Relaxed structures: amorphous SiO2/HfO2 with an oxide layer of 75% Cs and 25% Dy

Each slab has the added oxide between SiO2 below and HfO2 above. Learned potentials melted, quenched and relaxed it. DFT then relaxed only its middle, for up to 12 steps.

A slab (Cs6Dy2Hf24O102Si24), relaxed in r2SCAN:
158
Lattice="10.5 0 0 0 10.5 0 0 0 30" pbc="T T F"
O 5.676 0.878 5.057
O 5.989 3.707 5.189
O 4.788 8.552 5.273
O 7.83 5.786 5.465
O 5.156 6.067 5.819
Si 5.959 2.256 5.939
O -0.001 6.681 5.912
Si 5.198 10.013 5.876
Si 6.423 5.077 5.965
O 2.629 6.923 5.951
Si 4.192 7.309 6.179
O 2.158 2.069 6.333
O 1.403 4.589 6.329
Si 8.938 6.659 6.319
O 8.448 8.192 6.312
O 8.978 0.225 6.547
O 3.774 10.405 6.545
O 7.445 2.252 6.562
Si 1.363 6.176 6.652
O 10.113 2.678 6.855
O 6.44 9.789 6.897
O 4.737 2.256 7.039
Si 1.163 3.161 7.015
Si 3.377 1.341 7.129
Si 8.029 9.513 7.105
Si 8.837 1.728 7.16
O 6.666 4.734 7.559
O 8.926 6.031 7.83
O 4.245 7.67 7.777
O 1.363 6.406 8.28
O 6.693 7.176 8.4
Si 7.486 5.762 8.513
O 2.813 1.052 8.626
O 1.645 3.34 8.571
O 8.263 9.516 8.715
O 8.643 1.626 8.767
Si 5.213 7.354 9.017
Si 1.913 2.038 9.517
O 0.542 1.23 9.691
Si 1.431 6.168 9.833
O 4.779 5.993 9.872
O 7.627 5.298 10.036
O 4.999 8.596 9.992
Si 9.565 1.691 10.151
O 2.389 4.899 10.161
Si 8.299 9.591 10.361
O 0.031 6.255 10.521
O 2.557 7.209 10.607
Cs 5.951 2.405 10.773
O 2.668 2.264 10.905
Si 3.518 5.805 10.866
O 9.147 8.344 10.858
O 8.955 0.447 10.95
O 9.649 3.017 11.079
O 6.882 9.7 11.176
Si 5.771 8.548 11.441
Si 7.355 5.714 11.649
O 6.538 7.15 11.573
Si 9.894 7.182 11.717
O 8.772 6.204 12.346
Dy 2.494 8.741 12.318
Si 2.323 1.771 12.45
O 6.547 4.608 12.381
O 3.522 5.404 12.41
O 0.546 7.829 12.621
O 4.648 8.698 12.552
O 2.783 0.269 12.666
O 0.735 1.81 12.704
Si 10.312 3.188 12.664
O 1.018 4.372 12.7
O 3.102 2.902 13.333
Si 2.501 4.449 13.403
O 9.305 3.262 13.833
Cs 5.222 6.641 14.516
O 2.648 5.043 14.854
Cs 6.827 3.203 15.111
Cs 10.419 0.629 16.348
Cs 9.994 5.371 16.257
O 7.025 5.737 16.283
Cs 4.577 0.104 16.691
Dy 3.209 4.204 16.968
O 4.851 2.958 17.231
O 5.472 7.784 17.203
O 1.61 2.929 17.261
Si 6.905 6.962 17.279
O 8.274 7.863 17.29
O 6.816 6.595 18.911
O 3.196 6.699 18.942
O 6.883 1.446 18.969
O 10.194 1.486 19.01
O 10.443 6.742 19.016
O 10.398 9.245 19.05
O 3.298 1.501 19.054
O 3.28 4.039 19.122
O 10.166 3.985 19.116
O 3.289 9.226 19.052
O 6.885 3.938 19.156
O 6.782 9.137 19.218
Hf 1.493 2.669 19.3
Hf 5.111 2.693 19.276
Hf 5 7.957 19.32
Hf 8.68 7.99 19.32
Hf 1.579 7.917 19.527
Hf 8.527 2.67 19.565
Hf 3.317 0.137 20.586
Hf 6.794 0.079 20.597
Hf 10.296 0.105 20.602
Hf 6.807 5.322 20.603
Hf 3.305 5.365 20.626
Hf 10.312 5.35 20.594
O 5.063 6.5 20.735
O 8.554 6.486 20.726
O 1.517 1.21 20.791
O 5.089 1.225 20.771
O 8.541 1.244 20.956
O 1.531 3.97 21
O 5.047 3.974 21.014
O 1.577 6.508 20.954
O 4.993 9.209 21.038
O 8.623 9.223 21.021
O 8.547 3.982 21.122
O 1.56 9.21 21.078
O 3.303 5.115 22.73
O 6.8 5.118 22.73
O 10.294 5.119 22.731
O 3.301 10.365 22.731
O 6.801 10.369 22.732
O 10.294 10.37 22.732
O 3.306 2.589 22.922
O 6.806 2.591 22.928
O 10.306 2.593 22.928
O 3.307 7.84 22.923
O 6.807 7.842 22.928
O 10.305 7.844 22.928
Hf 1.556 3.705 23.214
Hf 5.056 3.706 23.215
Hf 8.555 3.709 23.217
Hf 1.556 8.956 23.215
Hf 5.057 8.956 23.216
Hf 8.555 8.959 23.219
Hf 3.306 1.12 24.314
Hf 6.806 1.121 24.317
Hf 10.305 1.123 24.317
Hf 3.306 6.369 24.313
Hf 6.806 6.369 24.316
Hf 10.305 6.372 24.316
O 1.558 2.268 24.741
O 5.054 2.268 24.741
O 8.557 2.271 24.743
O 1.553 5.076 24.682
O 5.056 5.075 24.686
O 8.551 5.079 24.689
O 1.558 7.517 24.74
O 5.055 7.517 24.742
O 8.557 7.52 24.744
O 1.553 10.327 24.684
O 5.056 10.326 24.687
O 8.551 10.33 24.692

A slab (Cs6Dy2Hf24O102Si24), relaxed in r2SCAN:
158
Lattice="10.5 0 0 0 10.5 0 0 0 30" pbc="T T F"
O 1.223 1.496 5.302
O 0.797 4.043 5.294
O 8.543 4.627 5.27
O 10.306 6.548 5.292
O 5.775 4.204 5.531
O 3.434 2.932 5.586
O 0.224 9.252 5.63
Si 10.056 5 5.775
Si 1.808 2.898 5.91
Si 1.114 0.074 6.083
Si 7.151 4.893 6.094
O 6.842 6.506 6.127
O 2.092 7.518 6.123
O 2.669 10.062 6.136
Si 0.482 7.724 6.175
O 4.549 8.046 6.432
Si 4.738 3.371 6.489
Si 3.081 8.616 6.77
Si 5.918 7.465 7.064
O 5.706 2.26 7.259
O 10.038 4.964 7.406
O 0.391 0.531 7.451
O 1.788 3.089 7.548
O 7.397 4.171 7.541
O 6.677 8.809 7.545
O 8.363 1.619 7.636
O 4.088 4.281 7.685
O 0.072 7.45 7.75
Si 7.131 2.637 8.026
Si 9.507 0.617 8.258
O 2.691 8.867 8.336
Si 2.647 4.184 8.42
O 1.87 5.605 8.41
Si 0.286 5.98 8.431
O 5.611 6.534 8.356
O 8.942 9.605 8.363
Si 7.537 9.067 8.891
O 4.28 0.473 9.374
O 7.08 2.546 9.629
Si 3.124 9.812 9.611
O 7.587 7.651 9.697
O 9.775 1.156 9.756
Si 6.402 6.52 9.794
O 6.767 10.102 9.844
O 2.492 3.626 9.911
O 10.093 5.894 9.858
O 7.005 5.081 10.163
Si 5.381 0.016 10.517
O 4.893 3.441 10.457
O 1.923 10.354 10.5
Si 6.462 3.652 10.645
O 4.29 9.139 10.769
O 5.347 6.815 10.949
O 9.582 3.524 11.013
Si 9.677 1.923 11.178
Si 3.455 3.342 11.165
Si 9.95 5.117 11.312
O 2.861 7.047 11.686
O 5.783 0.814 11.83
O 3.108 1.899 11.786
O 1.004 5.148 11.849
Si 4.338 7.716 11.838
Si 1.946 0.746 11.975
O 0.52 1.543 11.985
O 8.428 1.292 12.052
O 6.784 3.268 12.177
Cs 10.376 8.452 12.222
O 3.437 4.491 12.294
O 9.004 5.84 12.32
Si 2.346 5.711 12.567
Si 6.955 1.702 12.663
O 4.903 8.061 13.232
O 2.137 10.305 13.193
O 2.232 5.991 14.095
O 6.723 1.555 14.21
Cs 5.742 5.172 14.467
Cs 10.346 4.508 14.624
Cs 7.045 8.969 14.688
Cs 2.932 8.325 15.526
Cs 2.948 1.683 15.822
Dy 6.522 1.616 16.518
O 8.756 7.406 16.529
O 8.72 1.079 16.592
O 5.306 10.321 16.749
O 5.548 3.546 16.998
O 8.725 4.162 16.966
O 1.03 3.262 17.449
O 0.706 8.934 17.432
Hf 9.673 2.517 17.6
Dy 9.072 9.367 17.741
Hf 8.763 6.001 17.823
O 6.852 5.953 18.535
O 0.091 0.629 18.605
O 6.774 0.877 18.577
O 3.449 5.747 18.605
O 3.532 8.546 18.589
O 3.263 0.58 18.655
Hf 5.282 4.515 18.722
O 0.131 5.571 18.673
O 6.927 8.705 18.701
Hf 5.276 9.833 18.736
Hf 1.783 9.614 18.879
Hf 1.87 4.391 18.977
O 3.664 3.3 19.179
O 9.138 7.736 19.241
O 9.001 2.666 19.474
O 6.291 3.427 19.965
Hf 3.532 7.138 20.167
Hf 6.884 7.189 20.195
O 1.551 8.127 20.225
Hf 3.303 1.702 20.276
Hf 7.107 1.735 20.287
O 1.448 2.883 20.266
Hf 10.489 6.755 20.349
Hf 10.431 1.511 20.383
O 5.181 8.341 20.457
O 5.18 0.699 20.634
O 5.211 5.838 20.636
O 1.776 5.611 20.738
O 1.697 0.353 20.765
O 8.719 0.451 20.841
O 8.652 5.897 20.838
O 3.452 1.656 22.42
O 6.957 1.657 22.42
O 10.446 1.66 22.425
O 3.462 6.911 22.426
O 6.956 6.91 22.429
O 10.456 6.912 22.434
O 3.456 4.383 22.611
O 6.956 4.382 22.62
O 10.453 4.386 22.623
O 3.452 9.631 22.619
O 6.956 9.629 22.622
O 10.451 9.631 22.626
Hf 1.702 0.248 22.909
Hf 5.205 0.245 22.903
Hf 8.702 0.249 22.91
Hf 1.707 5.502 22.91
Hf 5.206 5.5 22.908
Hf 8.703 5.501 22.916
Hf 3.454 2.913 24.002
Hf 6.953 2.909 24.007
Hf 10.452 2.913 24.01
Hf 3.455 8.162 24.013
Hf 6.954 8.162 24.016
Hf 10.453 8.165 24.02
O 1.702 1.621 24.377
O 5.205 1.617 24.372
O 8.7 1.618 24.383
O 1.707 4.062 24.432
O 5.201 4.059 24.433
O 8.701 4.06 24.44
O 1.712 6.87 24.384
O 5.205 6.867 24.386
O 8.703 6.869 24.392
O 1.703 9.313 24.44
O 5.203 9.311 24.436
O 8.701 9.312 24.444

A slab (Cs6Dy2Hf24O102Si24), relaxed in r2SCAN:
158
Lattice="10.5 0 0 0 10.5 0 0 0 30" pbc="T T F"
O 4.267 8.167 5.128
O 5.078 5.465 5.181
O 4.216 2.88 5.256
O 3.462 0.288 5.37
O 1.594 2.156 5.65
O 9.48 2.924 5.568
O 6.843 3.628 5.62
Si 5.203 6.975 5.807
O 1.657 8.867 5.767
Si 3.172 1.799 5.927
Si 5.261 3.991 5.881
O 6.788 7.422 5.909
Si 3.259 9.254 5.878
O 10.28 0.239 6.003
O 8.656 5.58 6.09
O 9.494 8.159 6.139
Si 0.085 1.847 6.199
Si 8.335 3.964 6.195
Si 0.212 9.227 6.49
Si 8.275 7.118 6.571
O 4.516 6.729 7.247
O 3.715 9.208 7.448
O 3.427 1.845 7.538
O 4.916 3.97 7.493
O 0.013 2.103 7.801
O 8.313 3.641 7.775
O 0.502 9.185 8.108
O 8.092 7.309 8.191
Si 3.869 7.798 8.246
Si 4.4 2.756 8.466
Si 9.313 2.744 8.669
O 2.362 7.375 8.674
O 5.733 1.923 8.861
O 8.368 1.527 9.218
Si 1.114 8.244 9.258
O 10.411 7.211 9.644
O 3.526 3.196 9.723
Si 8.794 7.397 9.655
O 4.661 7.51 9.667
O 10.062 3.532 9.848
Si 6.94 1.855 9.897
O 8.182 6.176 10.526
O 8.482 8.787 10.504
O 1.43 9.291 10.459
O 7.223 3.243 10.735
O 6.507 0.715 10.936
O 0.478 1.3 11.044
Si 0.222 2.901 11.187
Si 3.212 3.739 11.216
Si 4.394 6.849 11.2
O 3.892 5.2 11.282
O 1.575 3.748 11.485
Si 1.028 10.359 11.605
O 5.937 6.72 11.854
Si 7.479 6.342 11.974
O 3.411 7.675 12.062
Si 8.687 9.033 12.116
Si 7.911 3.371 12.205
O 3.753 2.615 12.27
O 9.527 3.126 12.296
O 10.217 9.619 12.39
O 2.34 0.251 12.48
Si 6.531 0.726 12.54
O 7.649 4.891 12.754
O 8.363 7.529 12.759
O 7.619 10.034 12.87
O 5.043 0.544 13.136
O 7.179 2.174 13.072
Si 3.505 1.231 13.171
Cs 1.426 6.652 13.583
O 3.052 1.53 14.649
Cs 5.106 4.957 14.846
O 2.41 4.582 15.641
Cs 9.322 4.43 15.777
Cs 0.913 9.951 16.042
Cs 6.681 1.234 16.061
O 2.84 7.956 16.09
Cs 7.671 7.915 16.429
Dy 2.664 2.664 16.505
O 0.49 2.744 17.048
O 4.749 3.023 17.009
O 0.074 6.585 17.024
O 4.984 6.835 17.019
O 4.878 9.632 17.026
Dy 2.191 6.007 17.145
Si 4.102 8.217 17.05
O 3.596 8.087 18.666
O 9.063 1.176 18.836
O 3.731 1.27 18.829
O 6.277 1.274 18.762
O 9.064 4.689 18.782
O 1.088 4.833 18.782
O 6.276 4.778 18.778
O 3.652 4.916 18.771
O 1.08 0.995 18.857
O 8.963 8.34 18.88
O 0.993 8.366 18.877
Hf 10.413 2.922 18.958
Hf 5.077 3.036 19.006
O 6.169 8.271 18.967
Hf 10.285 6.527 19.071
Hf 5.136 10.121 19.146
Hf 5.157 6.436 19.19
Hf 10.347 9.983 19.427
Hf 7.735 4.707 20.343
Hf 2.441 1.225 20.379
Hf 7.705 1.321 20.368
O 1.326 2.97 20.447
Hf 2.416 4.752 20.392
Hf 2.393 8.239 20.408
Hf 7.63 8.253 20.424
O 6.567 3.013 20.535
O 1.293 6.521 20.57
O 6.588 6.453 20.644
O 6.575 10.08 20.61
O 3.839 9.938 20.737
O 9.102 2.982 20.799
O 3.836 3.062 20.759
O 3.847 6.548 20.818
O 9.075 6.503 20.79
O 1.295 9.97 20.847
O 9.049 10.008 20.918
O 2.693 1.256 22.502
O 7.943 1.253 22.503
O 2.693 4.754 22.504
O 7.941 4.755 22.504
O 2.693 8.255 22.501
O 7.943 8.251 22.501
O 5.221 1.255 22.703
O 10.473 1.252 22.702
O 10.471 4.75 22.703
O 5.221 4.758 22.702
O 5.222 8.256 22.7
O 10.472 8.253 22.7
Hf 4.111 3.006 22.987
Hf 9.36 3.001 22.988
Hf 4.11 6.507 22.987
Hf 9.361 6.502 22.987
Hf 4.11 10.004 22.987
Hf 9.361 10.003 22.987
Hf 1.449 1.251 24.09
Hf 6.696 1.254 24.089
Hf 1.447 4.75 24.09
Hf 6.695 4.755 24.09
Hf 1.446 8.251 24.088
Hf 6.698 8.254 24.088
O 0.303 3 24.515
O 2.744 3.002 24.46
O 5.55 3.007 24.515
O 7.991 3.003 24.459
O 0.304 6.501 24.512
O 2.744 6.505 24.461
O 5.553 6.507 24.514
O 7.995 6.506 24.461
O 0.303 10.001 24.514
O 2.744 10.003 24.46
O 5.552 10.004 24.514
O 7.993 10.006 24.459

A slab (Cs6Dy2Hf24O102Si24), relaxed in r2SCAN:
158
Lattice="10.5 0 0 0 10.5 0 0 0 30" pbc="T T F"
O 6.141 0.869 5.099
O 4.824 8.987 5.22
O 6.362 3.542 5.326
O 5.346 5.989 5.277
O 8.602 1.873 5.386
O 3.577 0.885 5.719
Si 7.016 2.098 5.726
Si 4.957 0.007 5.827
O 10.083 3.88 5.849
O 0.947 1.643 5.86
O 9.335 6.486 5.91
Si 5.143 7.518 5.887
O 1.465 5.712 5.953
Si 9.977 2.309 6.195
Si 5.979 4.816 6.255
Si 10.425 5.354 6.405
O 6.708 7.78 6.367
Si 2.174 0.802 6.54
O 1.809 9.721 6.512
Si 7.979 6.825 6.785
O 3.753 7.246 6.75
O 7.331 5.355 6.975
Si 2.366 6.455 7.104
O 6.782 2.084 7.339
O 5.356 10.391 7.425
O 5.014 4.557 7.536
O 1.222 7.476 7.649
O 9.706 1.882 7.741
Si 1.21 9.049 7.859
O 10.347 5.186 8.021
O 2.41 1.189 8.136
O 8.545 7.534 8.105
O 10.334 9.829 8.134
Si 6.513 0.741 8.196
O 2.702 5.34 8.231
O 7.905 10.429 8.214
Si 9.359 0.531 8.575
Si 4.13 4.897 8.852
O 2.158 9.298 9.139
Si 2.45 0.331 9.534
Si 10.48 5.403 9.609
O 6.184 1.157 9.709
O 4.884 5.941 9.727
Si 8.448 7.5 9.695
O 3.946 3.515 9.78
O 9.338 0.983 10.139
O 9.017 6.011 10.103
Cs 7.116 3.959 10.163
O 3.849 0.286 10.285
O 0.254 3.933 10.252
O 1.042 6.394 10.347
O 6.981 7.868 10.254
O 9.466 8.558 10.388
O 1.362 0.811 10.621
Si 5.219 0.742 10.946
Si 10.434 0.947 11.34
Si 3.945 3.434 11.411
Si 0.864 3.621 11.744
Si 6.504 8.406 11.721
O 5.92 9.967 11.702
O 4.927 2.122 11.783
O 2.405 3.168 11.834
Si 1.193 6.493 11.976
Si 9.522 8.694 12.008
O 10.462 2.329 12.212
O 4.505 4.741 12.189
O 2.728 6.792 12.339
O 5.391 7.403 12.302
O 10.052 10.209 12.333
O 0.144 7.636 12.548
O 7.971 8.483 12.546
O 0.698 5.024 12.565
Si 4.247 6.274 12.775
O 4.336 6.265 14.339
Cs 7.115 1.358 14.812
Cs 2.474 9.229 14.825
O 3.66 1.099 15.334
O 5.739 3.491 16.115
Hf 3.738 5.558 16.18
O 2.963 3.81 16.393
Cs 0.177 4.071 16.355
O 2.225 6.621 16.626
Cs 6.209 8.629 16.567
Hf 4.236 2.28 16.708
O 8.426 5.469 17.138
O 8.325 2.39 17.191
O 5.12 6.089 17.391
Hf 7.147 4.046 17.458
O 5.386 0.794 17.561
Cs 1.555 0.715 17.893
Dy 1.768 6.732 18.834
O 3.855 2.472 18.922
O 10.475 8.006 18.931
O 10.31 2.752 19.045
O 6.801 5.218 19.141
O 6.772 7.811 19.137
O 3.657 7.961 19.066
Hf 8.7 1.617 19.164
O 6.855 2.773 19.174
Dy 8.778 6.489 19.202
O 0.258 5.337 19.417
O 3.314 5.256 19.396
O 9.815 0.039 19.466
Hf 5.451 1.238 19.49
Hf 5.104 6.425 19.481
O 7.241 0.208 19.743
O 1.837 10.169 20.402
Hf 3.576 3.691 20.612
Hf 0.07 9.108 20.587
O 4.939 10.193 20.612
Hf 10.384 3.86 20.665
Hf 6.813 9.004 20.701
Hf 6.957 4.026 20.825
Hf 3.326 8.977 20.762
O 8.665 5.083 20.916
O 5.184 5.028 21.026
O 8.653 2.496 21.105
O 1.735 3.043 21.139
O 8.683 8.135 21.101
O 5.229 2.484 21.201
O 1.688 7.687 21.155
O 5.195 7.715 21.216
O 3.438 3.743 22.847
O 6.946 3.74 22.846
O 10.444 3.74 22.849
O 3.438 8.992 22.844
O 6.946 8.99 22.841
O 10.443 8.989 22.844
O 3.446 1.217 23.038
O 6.947 1.215 23.04
O 10.447 1.213 23.038
O 3.446 6.466 23.039
O 6.948 6.464 23.033
O 10.449 6.462 23.04
Hf 1.696 2.334 23.331
Hf 5.197 2.332 23.33
Hf 8.698 2.331 23.331
Hf 1.696 7.583 23.33
Hf 5.198 7.582 23.325
Hf 8.698 7.581 23.326
Hf 3.446 4.999 24.43
Hf 6.948 4.998 24.426
Hf 10.447 4.996 24.433
Hf 3.445 10.248 24.428
Hf 6.947 10.244 24.427
Hf 10.446 10.245 24.428
O 1.695 3.707 24.803
O 5.195 3.707 24.798
O 8.697 3.704 24.802
O 1.694 8.956 24.799
O 5.196 8.956 24.793
O 8.696 8.953 24.796
O 1.697 0.898 24.858
O 5.196 0.896 24.856
O 8.697 0.894 24.858
O 1.699 6.149 24.86
O 5.199 6.147 24.854
O 8.695 6.147 24.855

A slab (Cs6Dy2Hf24O102Si24), relaxed in r2SCAN:
158
Lattice="10.5 0 0 0 10.5 0 0 0 30" pbc="T T F"
O 1.266 4.502 5.135
O 0.423 7.21 5.244
O 9.204 5.132 5.312
O 2.024 1.841 5.461
O 6.231 4.824 5.5
O 1.295 9.807 5.529
O 7.524 7.031 5.569
Si 0.225 5.643 5.7
O 9.134 9.117 5.684
O 6.347 9.361 5.65
O 3.734 3.728 5.844
Si 7.704 5.474 5.907
Si 2.143 3.384 5.964
Si 0.193 8.676 5.969
Si 7.675 8.526 6.13
O 3.873 10.435 6.052
Si 2.305 0.413 6.194
Si 4.957 4.532 6.529
Si 5.14 9.681 6.726
O 4.251 5.845 7.167
O 0.579 5.734 7.294
O 1.551 3.405 7.506
O 7.866 5.01 7.455
O 4.654 8.32 7.465
O 0.396 8.59 7.56
O 5.615 3.677 7.746
O 2.048 0.667 7.778
O 7.579 8.41 7.756
O 5.914 10.472 7.927
O 7.849 2.363 8.195
Si 7.139 3.821 8.275
Si 4.088 7.032 8.255
Si 1.022 4.642 8.418
O 2.556 7.418 8.605
Si 7.001 9.549 8.75
Si 1.189 8.236 8.908
O 8.27 10.46 9.151
O 10.305 4.314 9.34
Si 2.486 0.556 9.358
O 2.391 4.797 9.37
O 5.008 6.469 9.437
Si 7.791 1.416 9.649
O 1.586 9.723 9.744
O 6.734 4.425 9.836
O 3.962 0.011 9.888
O 2.507 2.082 10.013
O 6.223 8.927 9.975
O 0.392 7.558 10.079
Si 5.411 5.278 10.433
O 6.334 0.995 10.492
Si 2.763 3.667 10.465
Si 5.328 10.147 10.629
Cs 8.742 6.189 10.667
O 4.362 4.08 10.78
O 8.719 1.847 10.875
O 3.359 7.461 11.479
O 5.687 6.28 11.793
O 2.081 3.91 11.913
O 9.897 3.786 12.009
Dy 1.39 7.837 12.014
O 5.166 9.308 12.041
Si 9.62 2.203 12.185
Si 4.742 7.649 12.209
O 0.442 1.357 12.606
O 0.575 6.019 12.626
Si 0.727 4.435 12.695
Cs 6.234 2.883 13.18
O 8.837 2.027 13.621
Cs 7.943 9.488 13.561
O 4.638 7.635 13.849
O 1.981 7.976 14.112
O 0.814 3.837 14.2
O 3.518 10.02 14.612
Hf 0.179 1.863 14.659
Si 3.389 8.393 14.684
Cs 3.459 4.668 15.006
O 4.857 1.605 15.388
O 2.184 1.811 15.525
O 10.276 0.169 15.552
Si 3.5 0.794 15.616
O 3.638 7.869 16.205
O 8.938 8.073 16.188
O 7.328 10.448 16.226
O 7.564 3.13 16.387
O 10.356 2.782 16.633
Cs 6.852 6.242 16.609
Hf 9.033 9.81 16.848
Cs 0.586 6.421 16.881
Dy 6.201 1.466 17.135
O 3.246 0.274 17.158
Si 8.87 3.05 17.317
Hf 1.911 2.234 17.656
O 3.946 2.84 17.699
Hf 3.819 8.798 17.946
O 8.53 1.702 18.235
O 8.953 4.348 18.307
O 5.491 9.822 18.36
O 1.659 4.027 18.498
O 0.777 0.949 18.736
O 9.114 9.633 18.935
O 5.724 4.721 18.971
O 4.506 7.281 18.999
O 2.21 9.021 19.042
O 5.812 1.652 19.546
Hf 4.587 3.177 19.492
O 9.238 6.825 19.689
Hf 9.434 1.072 19.902
O 2.722 2.099 19.971
Hf 2.017 0.037 20.197
Hf 9.076 4.917 20.201
Hf 5.449 6.145 20.265
O 6.723 8.132 20.336
Hf 5.791 10.155 20.251
O 10.25 2.872 20.369
Hf 1.607 3.813 20.456
Hf 8.649 8.482 20.489
O 3.788 4.876 20.782
O 7.694 0.107 20.891
O 3.916 10.364 20.927
O 0.416 5.314 20.969
O 7.291 5.352 20.969
O 0.189 10.35 20.997
O 2.059 3.868 22.582
O 5.563 3.86 22.585
O 9.059 3.863 22.582
O 2.054 9.114 22.581
O 5.561 9.111 22.587
O 9.051 9.114 22.585
O 2.059 1.138 22.783
O 5.56 1.135 22.79
O 9.057 1.139 22.786
O 2.057 6.391 22.767
O 5.556 6.385 22.775
O 9.055 6.388 22.772
Hf 0.306 0.024 23.071
Hf 3.807 0.024 23.077
Hf 7.308 0.021 23.078
Hf 0.306 5.273 23.06
Hf 3.805 5.271 23.065
Hf 7.306 5.269 23.065
Hf 2.06 2.61 24.168
Hf 5.561 2.606 24.172
Hf 9.061 2.609 24.17
Hf 2.056 7.854 24.161
Hf 5.557 7.852 24.165
Hf 9.056 7.853 24.164
O 0.308 3.899 24.533
O 3.807 3.897 24.537
O 7.311 3.897 24.54
O 0.302 9.143 24.536
O 3.802 9.142 24.539
O 7.305 9.141 24.545
O 0.31 1.458 24.599
O 3.809 1.458 24.604
O 7.311 1.456 24.606
O 0.307 6.703 24.587
O 3.804 6.702 24.591
O 7.306 6.7 24.592

A slab (Cs6Dy2Hf24O102Si24), relaxed in r2SCAN:
158
Lattice="10.5 0 0 0 10.5 0 0 0 30" pbc="T T F"
O 4.432 2.27 5.226
O 1.666 3.479 5.342
O 6.175 0.134 5.511
O 7.003 2.709 5.643
O 9.395 3.806 5.57
O 8.606 9.774 5.894
Si 5.783 1.675 5.953
Si 3.135 2.977 5.958
O 7.207 5.324 6.186
O 6.801 7.912 6.167
O 0.163 8.031 6.217
Si 0.353 3.848 6.294
Si 7.929 3.869 6.296
Si 7.053 9.508 6.337
O 0.58 0.2 6.451
O 3.737 4.37 6.524
Si 10.016 9.482 6.634
O 2.503 6.864 6.67
O 0.433 5.36 6.91
O 2.725 1.775 6.964
Si 6.63 6.561 7.072
Si 0.928 6.899 7.123
Si 3.577 5.791 7.269
O 0.365 2.667 7.441
O 5.041 6.431 7.361
Si 1.262 1.297 7.454
O 5.627 1.62 7.587
O 8.175 3.65 7.883
O 6.676 9.743 7.91
O 9.646 9.429 8.202
O 7.392 6.573 8.517
Si 6.426 0.661 8.645
O 2.892 5.455 8.701
O 0.65 7.372 8.679
O 1.536 0.612 8.882
O 7.923 1.244 8.907
Si 7.957 2.85 9.272
Si 10.187 8.492 9.379
O 2.932 8.669 9.648
O 6.515 3.369 9.908
O 5.672 0.453 10.041
Si 8.106 6.619 9.985
Si 2.009 10.002 9.966
O 1.107 4.138 10.138
Si 2.576 4.811 10.114
O 9.324 5.561 10.075
O 8.892 8.02 10.195
O 9.177 3.09 10.329
O 3.751 3.699 10.287
O 0.584 9.319 10.444
O 4.849 7.18 10.736
Si 10.13 4.354 10.777
Si 5.225 3.443 10.926
Si 3.296 7.606 10.873
O 2.533 6.158 11.052
O 2.667 0.321 11.161
O 7.193 6.449 11.303
Si 5.908 0.689 11.682
O 5.192 2.18 11.898
O 5.355 4.733 11.916
Si 5.676 6.368 11.894
O 7.365 0.66 12.233
Cs 10.054 1.105 12.226
O 2.941 8.44 12.218
O 10.321 4.52 12.382
O 4.891 10.165 12.449
Si 3.287 10.042 12.485
O 2.167 3.394 13.162
O 5.221 6.708 13.367
Si 0.994 4.457 13.617
Cs 0.117 8.169 13.563
O 2.497 0.027 13.743
O 1.809 5.834 13.857
Dy 3.885 4.864 14.014
Dy 1.992 1.835 14.849
O 0.275 3.872 14.963
O 10.439 0.818 15.122
Cs 7.453 2.003 15.256
O 4.196 2.104 15.546
O 2.679 4.049 15.807
O 5.178 4.951 15.752
Cs 6.827 7.439 15.841
Cs 2.994 7.763 16.079
O 2.255 0.275 16.521
O 10.498 8.704 16.596
Hf 0.18 0.277 16.937
Hf 1.097 4.236 16.974
O 0.106 5.991 17.04
Hf 4.082 0.831 17.072
Hf 4.277 3.879 17.122
O 5.084 9.57 17.113
O 0.534 2.334 17.421
Si 10.352 7.48 17.617
O 5.561 2.325 17.738
O 8.917 0.539 18.003
O 3.023 2.481 18.134
O 2.608 5.249 18.106
O 8.83 7.402 18.197
O 5.025 7.197 18.485
O 1.045 7.685 18.787
O 1.269 0.158 18.959
O 4.445 0.472 19.096
Hf 5.124 9.122 19.08
O 5.074 4.237 19.193
O 0.684 4.044 19.297
Hf 1.393 2.137 19.443
Cs 8.308 4.071 19.402
O 7.074 9.304 19.729
Hf 4.943 2.224 19.751
Hf 1.391 5.809 19.775
Hf 8.489 0.431 19.893
Hf 4.913 5.977 19.977
Hf 8.432 7.77 20.084
O 3.319 8.914 20.091
Hf 1.433 9.251 20.257
O 9.738 9.291 20.274
O 6.773 1.619 20.443
O 10.076 1.617 20.485
O 6.74 6.651 20.543
O 3.06 2.038 20.612
O 3.079 6.389 20.599
O 10.098 6.58 20.557
O 1.394 0.086 22.164
O 4.896 0.09 22.164
O 8.402 0.086 22.165
O 1.393 5.336 22.165
O 4.892 5.339 22.163
O 8.402 5.338 22.165
O 1.394 2.615 22.36
O 4.891 2.617 22.357
O 8.391 2.615 22.362
O 1.39 7.864 22.364
O 4.89 7.866 22.36
O 8.388 7.864 22.363
Hf 3.142 1.503 22.648
Hf 6.64 1.505 22.649
Hf 10.143 1.501 22.648
Hf 3.139 6.754 22.649
Hf 6.639 6.753 22.651
Hf 10.14 6.751 22.651
Hf 1.393 4.088 23.749
Hf 4.891 4.089 23.748
Hf 8.394 4.088 23.749
Hf 1.391 9.339 23.75
Hf 4.891 9.339 23.749
Hf 8.392 9.338 23.75
O 3.141 0.134 24.12
O 6.643 0.133 24.119
O 10.143 0.132 24.122
O 3.141 5.384 24.122
O 6.642 5.382 24.119
O 10.144 5.383 24.124
O 3.143 2.942 24.174
O 6.639 2.943 24.173
O 10.143 2.942 24.172
O 3.142 8.194 24.175
O 6.637 8.192 24.177
O 10.139 8.191 24.174
